Relaxed crystal structures

K6Mo2O9 (Fm-3m), relaxed in r2SCAN:
{"group": "Fm-3m", "cell": {"a": 11.182}, "sites": [["K", "24e", 0.2396, 0, 0], ["Mo", "8c", 0.25, 0.25, 0.25], ["O", "4a", 0, 0, 0], ["O", "32f", 0.3414, 0.3414, 0.3414]]}

K3MoO5 (R-3m), relaxed in r2SCAN:
{"group": "R-3m", "cell": {"a": 8.047, "c": 19.66}, "sites": [["K", "18h", 0.1692, -0.1692, 0.0834], ["Mo", "6c", 0, 0, 0.2486], ["O", "6c", 0, 0, 0.0382], ["O", "6c", 0, 0, 0.3389], ["O", "18h", 0.1202, -0.1202, 0.2193]]}

K3MoO5 (I4/mmm), relaxed in r2SCAN:
{"group": "I4/mmm", "cell": {"a": 7.942, "c": 11.361}, "sites": [["K", "8h", 0.2302, 0.2302, 0], ["K", "4e", 0, 0, 0.2766], ["Mo", "4d", 0, 0.5, 0.25], ["O", "4e", 0, 0, 0.0651], ["O", "16n", 0, 0.3205, 0.3426]]}

Cs3MoO5 (I4/mmm), relaxed in r2SCAN:
{"group": "I4/mmm", "cell": {"a": 8.758, "c": 12.189}, "sites": [["Cs", "8h", 0.2308, 0.2308, 0], ["Cs", "4e", 0, 0, 0.2781], ["Mo", "4d", 0, 0.5, 0.25], ["O", "4e", 0, 0, 0.0603], ["O", "16n", 0, 0.3359, 0.3351]]}

Zn2Mo3O8 (P63mc), relaxed in r2SCAN:
{"group": "P6_3mc", "cell": {"a": 5.762, "c": 9.928}, "sites": [["Zn", "2b", "1/3", "2/3", 0.95], ["Zn", "2b", "1/3", "2/3", 0.5173], ["Mo", "6c", 0.1453, -0.1453, 0.2512], ["O", "2a", 0, 0, 0.3932], ["O", "2b", "1/3", "2/3", 0.1456], ["O", "6c", 0.4884, -0.4884, 0.3663], ["O", "6c", 0.1665, -0.1665, 0.6342]]}

Au2MoO4 (P42/mcm), relaxed in r2SCAN:
{"group": "P4_2/mcm", "cell": {"a": 4.291, "c": 12.245}, "sites": [["Au", "4i", 0.2524, 0.2524, 0], ["Mo", "2b", 0, 0, 0.25], ["O", "8o", 0.2384, 0.2384, 0.1655]]}

Tl6Mo2O9 (Fm-3m), relaxed in r2SCAN:
{"group": "Fm-3m", "cell": {"a": 11.412}, "sites": [["Tl", "24e", 0.2369, 0, 0], ["Mo", "8c", 0.25, 0.25, 0.25], ["O", "4a", 0, 0, 0], ["O", "32f", 0.3397, 0.3397, 0.3397]]}

Tl2MoO4 (C2), relaxed in r2SCAN:
{"group": "C2", "cell": {"a": 10.454, "b": 6.498, "c": 8.046, "beta": 91.41}, "sites": [["Tl", "2a", 0, 0, 0], ["Tl", "2b", 0, -0.0422, 0.5], ["Tl", "4c", 0.336, 0.0026, 0.1817], ["Mo", "4c", 0.3391, -0.0194, 0.6925], ["O", "4c", 0.3019, 0.063, 0.4875], ["O", "4c", 0.1973, -0.0928, 0.7943], ["O", "4c", 0.4159, 0.1849, 0.8026], ["O", "4c", 0.4494, -0.2259, 0.6976]]}

Rb6Mo2O9 (Fm-3m), relaxed in r2SCAN:
{"group": "Fm-3m", "cell": {"a": 11.662}, "sites": [["Rb", "24e", 0.2394, 0, 0], ["Mo", "8c", 0.25, 0.25, 0.25], ["O", "4a", 0, 0, 0], ["O", "32f", 0.3377, 0.3377, 0.3377]]}
